Crystal record: Ta3Mo2Rh (Cmmm)

The starting structure is a guess, made by putting other elements into another crystal's structure, and relaxing or resizing it with learned potentials.

Our DFT code relaxed the cell in r2SCAN, with our DFT code's soft PAW datasets, plane waves to 500 eV, Gaussian smearing of 0.1 eV. That geometry also served for the hybrid HSE06 (our DFT code). A copy was also relaxed with PBEsol (our DFT code) and the machine-learned potential PET-OMAD-S.

Computing times, on virtual CPUs of a shared AMD EPYC server
Method | k-points | One run
r2SCAN (our DFT code) | 9×9×12 | 72 s on 1 CPU
r2SCAN (VASP) | 9×9×12 | not given
PBEsol (our DFT code) | 9×9×12 | 48 s on 1 CPU
r2SCAN+SOC (our DFT code) | 9×9×12 | 2.3 min on 2 CPUs
mBEEF (VASP) | 9×9×12 | not given
HSE06 (our DFT code) | 9×9×11 | 53 s on 12 CPUs
PET-OMAD-S | n/a | under 1 s on 1 CPU
One run is the wall time to compute the 6-atom cell from scratch, at fixed geometry with those k-points, plus any analysis of its bands, orbitals and charges, which differs between methods.

HSE06 tends to make a metal's bands too wide and its moments too large, so a GGA is often nearer to measurement. The density of states is a broadened average over interpolated bands, and can be 20% or more from the value at the Fermi level itself.

The crystal is orthorhombic (Cmmm). Its primitive cell in POSCAR format:
Ta3Mo2Rh
1.0
2.2558 -6.7412 0
2.2558 6.7412 0
0 0 3.2252
Mo Rh Ta
2 1 3
Direct
0.8363 0.1637 0.5
0.1637 0.8363 0.5
0.5 0.5 0.5
0 0 0
0.6691 0.3309 0
0.3309 0.6691 0

Formation energy (eV/atom): r2SCAN gives −0.345, PBEsol gives −0.315, PET-OMAD-S gives −0.314
Volume per atom (Å³): r2SCAN gives 16.35, PBEsol gives 16.05, PET-OMAD-S gives 16.07
Bulk modulus (GPa): PBEsol gives 253, PET-OMAD-S gives 228
Density of states at E_F (states/eV per atom): r2SCAN gives 0.40, HSE06 gives 0.31, PBEsol gives 0.45
Shear modulus (GPa): PBEsol gives 109, PET-OMAD-S gives 89
Debye temperature from elasticity (K): PBEsol gives 362, PET-OMAD-S gives 328
Highest phonon at Γ (cm⁻¹): PBEsol gives 243, PET-OMAD-S gives 239

It has no band gap in r2SCAN, and the states at the Fermi level are mainly Ta d and Mo d. It has none in HSE06 either.

At 0 K, PBEsol finds no imaginary vibration at the zone centre.